Relaxed structures: SnSe2 on GaS

In the stack, the two sheets are strained by up to about 3% to share a cell.

The stack (Ga26S26Se24Sn12), relaxed in r2SCAN+rVV10:
88
Lattice="13.0604 0 0 -6.5302 11.3106 0 0 0 25.2534" pbc="T T F"
S 7.535 0.29 7.017
S 4.019 1.161 7.021
S 0.504 2.03 7.02
S 10.046 2.899 7.021
S 6.53 3.77 7.015
S 3.015 4.64 7.018
S -0.502 5.508 7.019
S 9.041 6.38 7.018
S 5.527 7.251 7.021
S 2.01 8.123 7.02
S -1.509 8.991 7.02
S -5.024 9.86 7.02
S 4.521 10.732 7.02
Ga 0 0 8.076
Ga 9.542 0.869 8.077
Ga 6.028 1.742 8.076
Ga 2.512 2.612 8.077
Ga -1.004 3.479 8.075
Ga 8.539 4.349 8.075
Ga 5.026 5.22 8.075
Ga 1.508 6.091 8.073
Ga -2.01 6.959 8.075
Ga 7.537 7.83 8.077
Ga 4.019 8.702 8.076
Ga 0.5 9.572 8.075
Ga -3.015 10.441 8.077
Ga 0.001 -0.001 10.523
Ga 9.543 0.868 10.523
Ga 6.028 1.743 10.522
Ga 2.513 2.609 10.52
Ga -1.004 3.475 10.518
Ga 8.538 4.348 10.521
Ga 5.028 5.222 10.519
Ga 1.509 6.091 10.514
Ga -2.013 6.959 10.517
Ga 7.536 7.832 10.523
Ga 4.02 8.704 10.52
Ga 0.499 9.574 10.518
Ga -3.017 10.441 10.522
S 7.53 0.29 11.581
S 4.02 1.161 11.58
S 0.509 2.03 11.578
S 10.05 2.897 11.577
S 6.532 3.772 11.587
S 3.018 4.646 11.569
S -0.498 5.506 11.559
S 9.042 6.375 11.579
S 5.524 7.255 11.578
S 2.004 8.125 11.563
S -1.513 8.985 11.571
S -5.024 9.86 11.585
S 4.52 10.734 11.582
Se 2.484 0.172 15.073
Se 9.022 0.169 15.075
Se -0.787 2.055 15.076
Se 5.752 2.053 15.071
Se 2.479 3.933 15.082
Se 9.013 3.945 15.074
Se -0.783 5.832 15.09
Se 5.752 5.819 15.075
Se -4.041 7.718 15.075
Se 2.493 7.702 15.086
Se -0.77 9.601 15.081
Se 5.755 9.591 15.072
Sn 0.31 0.169 16.673
Sn 6.841 0.171 16.673
Sn 3.574 2.053 16.673
Sn 10.106 2.055 16.672
Sn 0.31 3.938 16.68
Sn 6.839 3.94 16.67
Sn -2.957 5.826 16.676
Sn 3.576 5.826 16.677
Sn 0.309 7.711 16.681
Sn 6.839 7.712 16.673
Sn -2.958 9.595 16.675
Sn 3.576 9.596 16.675
Se 4.662 0.17 18.27
Se 11.196 0.169 18.271
Se 1.397 2.052 18.272
Se 7.929 2.055 18.267
Se -1.868 3.939 18.272
Se 4.663 3.939 18.27
Se 1.399 5.824 18.274
Se 7.928 5.828 18.269
Se -1.869 7.713 18.273
Se 4.666 7.712 18.272
Se -5.133 9.596 18.272
Se 1.401 9.596 18.272
